Crystal record: Cd3PBi (P-6m2)

This crystal was derived from Mg3PBi (P-6m2; itself a randomly generated crystal) by replacing Mg by Cd.

Method
VASP relaxed the cell in PBEsol, with PBE PAW potentials (P, Cd, Bi_d), a 500 eV cutoff, Gaussian smearing of 0.1 eV. A copy was also relaxed with the machine-learned potential PET-MAD-S 1.6.

Computing times, on virtual CPUs of a shared server
Method | k-points | One run
PBEsol (VASP) | 9×9×5 | not given
r2SCAN (GPAW) | 9×9×5 | 2.4 min on 4 CPUs
HSEsol (VASP) | 5×5×3 | not given
PET-MAD-S 1.6 | n/a | under 1 s on 1 CPU
One run is the wall time to compute the 5-atom cell from scratch, at fixed geometry with those k-points, plus any analysis of its bands, orbitals and charges, which differs between methods.

A machine-learned potential finds that this structure, once disturbed, distorts and gains at least 6 meV per atom. The density of states is a broadened average over interpolated bands, and can be 20% or more from the value at the Fermi level itself. The formation energy's elemental references include orthorhombic P.

Structure
{"space_group": "P-6m2 (No. 187)", "abc_angstrom": [4.424, 4.424, 8.215], "angles": [90, 90, 120], "sites": [["Cd", "2g", 0, 0, 0.1872], ["Cd", "1d", 0.3333, 0.6667, 0.5], ["P", "1b", 0, 0, 0.5], ["Bi", "1e", 0.6667, 0.3333, 0]]}

Stability
At 0 K, PBEsol finds no imaginary vibration at the zone centre, though PBEsol in the program GPAW finds a vibration that is very soft or unstable. In PBEsol it is unstable against its elements.

Properties
Property | PBEsol | PET-MAD-S 1.6
Formation energy (eV/atom) | 0.086 | −0.020
Volume per atom (Å³) | 27.85 | 28.53
Bulk modulus (GPa) | 49 | n/a
Density of states at E_F (states/eV per atom) | 0.22 | n/a
Shear modulus (GPa) | 13 | n/a
Highest phonon at Γ (cm⁻¹) | 272 | 253

It has no band gap in PBEsol, and the states at the Fermi level are mainly Bi p and Cd s.